Relaxed structures from a DFT study of Au on Zr's site in ZrO2 (P21/c)

They can include metastable forms and reference structures, such as a clean host or a free molecule. Learned potentials proposed many of the starting structures, and made any amorphous part.

A periodic cell (AuO96Zr47, charge +2, net moment 1 μB), relaxed in r2SCAN:
144
Lattice="-4.2817 -10.4501 -5.2588 4.2817 -10.4501 5.2588 -11.1779 5.2251 5.2588" pbc="T T T"
Zr -3.374 -10.225 -3.73
O -4.963 -9.107 -2.742
O -4.465 -11.81 -2.515
O -4.486 -6.569 -2.517
O -2.635 -14.811 -1.816
O -7.782 -9.579 -1.787
O -2.635 -9.577 -1.81
O -2.622 -4.384 -1.795
Zr -6.049 -10.683 -1.526
Zr -6.057 -5.447 -1.527
Zr -3.819 -13.301 -1.108
Zr -3.832 -8.059 -1.113
Zr -8.98 -8.047 -1.1
O -2.101 -17.432 -0.819
O -7.228 -12.215 -0.825
O -2.098 -12.183 -0.785
O -12.391 -6.958 -0.813
O -2.096 -6.974 -0.832
O -7.255 -6.944 -0.813
O -0.255 -19.633 -0.111
O -5.386 -14.443 -0.116
O -0.247 -14.413 -0.117
O -10.545 -9.177 -0.118
O -5.424 -9.182 -0.115
O -0.238 -9.183 -0.107
O -5.384 -3.986 -0.121
O -0.244 -3.953 -0.111
O -10.508 -3.933 -0.138
O -4.912 -11.723 0.112
O -10.073 -6.479 0.127
O -4.92 -6.512 0.119
O -4.683 -1.472 0.325
O -8.182 -3.449 0.748
O -3.064 -13.947 0.807
O -8.231 -8.693 0.825
O -3.087 -8.729 0.818
O -13.365 -3.493 0.808
O -3.102 -3.44 0.849
Zr -1.343 -18.07 1.104
Zr -6.503 -12.854 1.102
Zr -1.325 -12.918 1.08
Zr -11.645 -7.615 1.112
Zr -6.517 -7.598 1.102
Zr -1.378 -7.597 1.055
Zr -11.634 -2.395 1.091
Zr -6.486 -2.381 1.139
Zr -1.294 -2.388 1.105
Zr -4.262 -15.478 1.526
Zr 0.918 -15.481 1.522
Zr -9.406 -10.229 1.527
Zr -4.351 -10.21 1.481
Zr 0.93 -10.229 1.513
Zr -9.402 -4.982 1.512
Zr -4.293 -5.024 1.534
Zr 0.905 -5.014 1.52
Zr -4.22 0.211 1.582
O -2.525 -16.545 1.807
O -2.559 -11.351 1.809
O -7.657 -11.308 1.803
O -12.832 -6.106 1.831
O -7.677 -6.068 1.806
O -2.528 -6.063 1.776
O -7.672 -0.877 1.825
O -2.484 -0.858 1.822
O -5.817 -14.318 2.518
O -0.637 -14.316 2.506
O -10.983 -9.106 2.517
O -5.812 -9.09 2.525
O -0.787 -9.125 2.519
O -10.983 -3.881 2.504
O -5.833 -3.865 2.522
O -0.683 -3.9 2.511
O -5.819 1.362 2.494
O -10.501 -11.796 2.748
O -5.341 -11.784 2.732
O -5.365 -6.553 2.749
O -0.209 -6.625 2.724
O -10.491 -1.347 2.731
O -5.352 -16.999 2.756
O -10.497 -6.556 2.761
O -5.35 -1.335 2.78
O -0.257 -11.719 2.865
O -8.655 -14.803 3.441
O -3.476 -14.758 3.414
O -8.653 -9.574 3.449
O 1.635 -9.567 3.419
O -8.645 -4.317 3.416
O -8.653 0.88 3.439
Au -1.85 -10.563 3.473
O -3.577 -9.617 3.451
O -3.519 -4.389 3.464
Zr -6.924 -15.885 3.745
Zr -12.082 -10.683 3.727
Zr -6.933 -10.672 3.741
Zr -1.777 -5.46 3.72
Zr -12.085 -5.445 3.74
Zr -6.944 -5.432 3.739
Zr -12.057 -0.219 3.725
Zr -6.935 -0.215 3.748
Zr -4.667 -13.255 4.116
Zr -9.846 -13.288 4.157
Zr 0.487 -13.317 4.15
Zr -9.838 -8.058 4.152
Zr 0.466 -8.079 4.171
Zr -4.72 -8.016 4.189
Zr -9.845 -2.824 4.151
Zr -4.685 -2.842 4.169
Zr -9.834 2.395 4.156
O -8.11 -12.19 4.437
O 2.217 -12.212 4.436
O -2.788 -12.086 4.416
O -8.117 -6.953 4.449
O -2.943 -7.018 4.415
O -8.118 -1.728 4.455
O -1.092 -9.467 5.074
O -6.281 -9.18 5.15
O -6.269 -3.965 5.154
O -10.949 -11.726 5.375
O -5.765 -11.717 5.357
O -0.655 -6.562 5.376
O -10.946 -6.514 5.424
O -5.78 -6.503 5.376
O -10.947 -1.264 5.358
O -5.784 -1.271 5.386
O -10.929 3.963 5.376
O -9.098 -8.715 6.082
O -3.955 -8.702 6.077
O 1.157 -8.685 6.089
O -9.088 -3.498 6.065
O -3.944 -3.487 6.087
O -9.092 1.732 6.074
Zr -7.367 -7.635 6.369
Zr -2.25 -7.614 6.381
Zr -7.355 -2.391 6.366
Zr -5.123 -10.238 6.783
Zr -5.138 -5.003 6.795
O -8.534 -11.329 7.065
O -8.574 -6.118 7.078
O -3.392 -6.103 7.068
O -8.553 -0.886 7.078
O -6.701 -9.113 7.777
O -6.708 -3.886 7.778
O -6.235 -6.569 8.001
Zr -7.801 -5.45 8.996

A periodic cell (AuO96Zr47, charge +1), relaxed in r2SCAN:
144
Lattice="-4.2817 -10.4501 -5.2588 4.2817 -10.4501 5.2588 -11.1779 5.2251 5.2588" pbc="T T T"
Zr -3.381 -10.236 -3.732
O -4.964 -9.113 -2.745
O -4.462 -11.816 -2.51
O -4.492 -6.57 -2.513
O -2.623 -14.803 -1.814
O -7.787 -9.595 -1.806
O -2.628 -9.569 -1.822
O -2.624 -4.349 -1.817
Zr -6.062 -10.687 -1.539
Zr -6.055 -5.446 -1.523
Zr -3.816 -13.3 -1.108
Zr -8.967 -8.069 -1.121
Zr -3.835 -8.063 -1.114
O -2.105 -17.428 -0.81
O -7.234 -12.213 -0.817
O -2.1 -12.172 -0.777
O -12.391 -6.951 -0.807
O -7.25 -6.95 -0.819
O -2.111 -6.956 -0.818
O -0.257 -19.638 -0.113
O -5.383 -14.436 -0.115
O -0.248 -14.409 -0.109
O -10.54 -9.173 -0.124
O -5.427 -9.181 -0.122
O -0.235 -9.187 -0.115
O -5.392 -3.993 -0.107
O -0.222 -3.955 -0.118
O -10.518 -3.928 -0.14
O -4.917 -11.723 0.112
O -10.066 -6.473 0.121
O -4.916 -6.514 0.123
O -4.755 -1.461 0.317
O -8.178 -3.445 0.734
O -3.06 -13.947 0.81
O -3.08 -8.752 0.799
O -8.225 -8.7 0.815
O -3.007 -3.561 0.809
O -13.367 -3.5 0.806
Zr -1.357 -18.077 1.103
Zr -6.503 -12.854 1.103
Zr -1.321 -12.907 1.093
Zr -11.634 -7.609 1.108
Zr -6.515 -7.592 1.1
Zr -1.378 -7.599 1.059
Zr -11.641 -2.392 1.093
Zr -6.438 -2.352 1.117
Zr -1.317 -2.415 1.102
Zr -4.261 -15.473 1.525
Zr 0.912 -15.463 1.539
Zr -9.406 -10.227 1.526
Zr -4.358 -10.207 1.476
Zr 0.926 -10.234 1.511
Zr -9.391 -4.962 1.497
Zr -4.26 -5.01 1.531
Zr 0.912 -5.015 1.521
Zr -4.251 0.144 1.523
O -2.529 -16.551 1.809
O -2.575 -11.358 1.816
O -7.667 -11.315 1.807
O -12.835 -6.113 1.831
O -7.677 -6.066 1.8
O -2.545 -6.132 1.828
O -7.676 -0.875 1.829
O -2.488 -0.884 1.822
O -5.816 -14.321 2.514
O -0.652 -14.305 2.524
O -10.981 -9.105 2.518
O -5.82 -9.089 2.517
O -0.784 -9.129 2.511
O -10.981 -3.877 2.499
O -5.813 -3.86 2.52
O -0.669 -3.915 2.515
O -5.821 1.345 2.481
O -5.349 -17.01 2.75
O -5.353 -11.78 2.73
O -0.199 -6.626 2.726
O -10.503 -1.341 2.735
O -10.503 -11.796 2.757
O -0.27 -11.712 2.839
O -10.497 -6.554 2.757
O -5.372 -6.554 2.755
O -5.367 -1.327 2.809
O -8.652 -14.8 3.443
O -3.479 -14.766 3.414
O -8.649 -9.566 3.44
O -3.584 -9.596 3.44
O 1.638 -9.564 3.41
O -8.64 -4.305 3.406
O -8.654 0.887 3.436
Au -1.864 -10.555 3.476
O -3.499 -4.371 3.458
Zr -6.917 -15.888 3.743
Zr -12.08 -10.686 3.739
Zr -6.935 -10.672 3.74
Zr -1.77 -5.47 3.725
Zr -12.084 -5.446 3.734
Zr -6.94 -5.424 3.73
Zr -12.081 -0.203 3.725
Zr -6.937 -0.216 3.749
Zr -4.657 -13.248 4.12
Zr -9.837 -8.055 4.15
Zr -9.848 -2.819 4.149
Zr -9.849 -13.289 4.162
Zr 0.449 -13.275 4.216
Zr 0.459 -8.089 4.17
Zr -4.722 -8.008 4.19
Zr -4.69 -2.842 4.167
Zr -9.832 2.395 4.158
O -8.121 -12.182 4.442
O -2.853 -12.064 4.403
O -2.96 -6.996 4.44
O -8.119 -6.942 4.445
O 2.196 -12.189 4.455
O -8.128 -1.72 4.466
O -1.12 -9.388 5.058
O -6.282 -9.176 5.144
O -6.269 -3.963 5.152
O -10.954 -11.727 5.384
O -5.78 -11.713 5.36
O -10.941 -6.516 5.417
O -5.785 -6.499 5.38
O -0.651 -6.55 5.374
O -10.954 -1.266 5.362
O -5.791 -1.273 5.4
O -10.932 3.955 5.374
O -9.09 -8.721 6.064
O -3.958 -8.702 6.076
O 1.158 -8.716 6.075
O -9.088 -3.503 6.06
O -3.942 -3.493 6.086
O -9.076 1.725 6.072
Zr -7.367 -7.634 6.366
Zr -2.238 -7.628 6.375
Zr -7.358 -2.392 6.371
Zr -5.118 -10.24 6.784
Zr -5.131 -5.006 6.8
O -8.55 -11.332 7.071
O -8.577 -6.126 7.083
O -3.394 -6.111 7.077
O -8.554 -0.893 7.09
O -6.702 -9.109 7.771
O -6.707 -3.887 7.779
O -6.237 -6.568 8.004
Zr -7.804 -5.455 9

A periodic cell (AuO96Zr47, charge -1), relaxed in r2SCAN:
144
Lattice="-4.2817 -10.4501 -5.2588 4.2817 -10.4501 5.2588 -11.1779 5.2251 5.2588" pbc="T T T"
Zr -3.345 -10.19 -3.689
O -4.959 -9.107 -2.74
O -4.489 -11.805 -2.507
O -4.492 -6.578 -2.51
O -2.646 -14.796 -1.805
O -7.791 -9.591 -1.805
O -2.628 -9.577 -1.794
O -2.684 -4.422 -1.784
Zr -6.055 -10.679 -1.526
Zr -6.066 -5.448 -1.526
Zr -3.822 -13.275 -1.094
Zr -8.977 -8.058 -1.1
Zr -3.819 -8.049 -1.086
O -2.09 -17.416 -0.823
O -7.237 -12.2 -0.829
O -2.094 -12.18 -0.817
O -12.384 -6.971 -0.826
O -7.23 -6.987 -0.834
O -2.076 -6.993 -0.815
O -0.209 -19.506 -0.103
O -5.395 -14.413 -0.117
O -0.254 -14.396 -0.116
O -10.557 -9.182 -0.11
O -5.394 -9.188 -0.111
O -0.23 -9.188 -0.108
O -10.537 -3.958 -0.111
O -5.416 -3.971 -0.113
O -0.249 -3.955 -0.106
O -4.92 -11.719 0.12
O -10.061 -6.494 0.118
O -4.912 -6.501 0.109
O -3.078 -13.919 0.829
O -8.229 -8.695 0.827
O -3.067 -8.708 0.834
O -13.37 -3.475 0.815
O -8.23 -3.459 0.84
O -3.093 -3.491 0.821
Zr -1.339 -18.033 1.119
Zr -6.515 -12.852 1.1
Zr -1.333 -12.838 1.095
Zr -11.657 -7.615 1.096
Zr -6.494 -7.621 1.102
Zr -1.314 -7.636 1.113
Zr -1.365 -2.457 1.128
Zr -11.637 -2.391 1.104
Zr -6.491 -2.385 1.107
Zr 0.911 -15.452 1.519
Zr -4.267 -15.444 1.53
Zr 0.999 -10.277 1.536
Zr -9.417 -10.226 1.531
Zr -4.254 -10.235 1.534
Zr -9.409 -5.004 1.527
Zr -4.262 -5.024 1.531
Zr 0.915 -4.995 1.519
Zr -4.262 0.221 1.535
O -2.527 -16.517 1.804
O -7.673 -11.312 1.801
O -2.514 -11.311 1.809
O -12.829 -6.085 1.82
O -7.658 -6.065 1.775
O -2.515 -6.102 1.804
O -7.671 -0.851 1.8
O -2.543 -0.901 1.804
O -5.821 -14.317 2.518
O -0.694 -14.338 2.51
O -10.986 -9.078 2.517
O -5.829 -9.103 2.515
O -0.644 -9.097 2.543
O -10.99 -3.879 2.517
O -5.827 -3.881 2.509
O -0.691 -3.889 2.517
O -5.834 1.35 2.525
O -5.328 -17.021 2.75
O -0.195 -11.817 2.731
O -10.499 -6.558 2.742
O -5.341 -6.576 2.721
O -0.192 -6.563 2.748
O -10.501 -1.352 2.75
O -5.357 -1.343 2.743
O -5.348 -11.788 2.752
O -10.497 -11.72 2.759
O -3.504 -4.363 3.439
O -8.672 0.881 3.449
O -8.626 -14.806 3.461
O -3.514 -14.808 3.463
O 1.578 -9.677 3.546
O -8.665 -9.599 3.451
O -3.501 -9.586 3.455
O -8.68 -4.381 3.475
Zr -6.923 -15.896 3.726
Zr -12.08 -10.652 3.74
Zr -6.923 -10.664 3.734
Zr -1.755 -10.658 3.725
Zr -6.928 -5.453 3.729
Zr -1.778 -5.455 3.732
Zr -12.054 -5.443 3.749
Zr -12.085 -0.22 3.738
Zr -6.938 -0.217 3.731
Zr -9.824 -13.275 4.096
Zr 0.42 -13.312 4.133
Zr -9.874 2.427 4.096
Zr -4.687 -13.271 4.162
Zr -9.823 -8.054 4.157
Zr -4.697 -8.054 4.157
Zr 0.45 -8.042 4.178
Zr -9.84 -2.829 4.168
Zr -4.696 -2.849 4.166
O 2.239 -12.389 4.32
O -8.089 -12.193 4.432
O -2.941 -12.196 4.435
Au 3.071 -10.621 4.438
O -8.061 -7.039 4.353
O -2.947 -6.982 4.43
O -8.105 -1.748 4.415
O -6.252 -9.193 5.144
O -6.282 -3.956 5.121
O -1.118 -9.186 5.163
O -5.775 -6.479 5.312
O -10.941 -11.697 5.378
O -5.778 -11.719 5.381
O -0.615 -11.724 5.365
O -10.939 -6.498 5.362
O -0.628 -6.496 5.376
O -10.939 -1.261 5.376
O -5.779 -1.262 5.372
O -10.96 3.992 5.401
O -9.1 -8.713 6.083
O -3.946 -8.697 6.083
O 1.212 -8.694 6.104
O -3.936 -3.492 6.062
O -9.115 -3.418 6.122
O -9.125 1.788 6.088
Zr -7.344 -7.58 6.383
Zr -2.223 -7.607 6.372
Zr -7.346 -2.388 6.372
Zr -5.137 -10.221 6.789
O -8.516 -6.07 6.845
Zr -5.185 -5.03 6.822
O -8.547 -11.331 7.07
O -3.346 -6.058 7.051
O -8.528 -0.828 7.059
O -6.564 -3.743 7.708
O -6.744 -9.147 7.781
O -6.033 -6.684 7.872
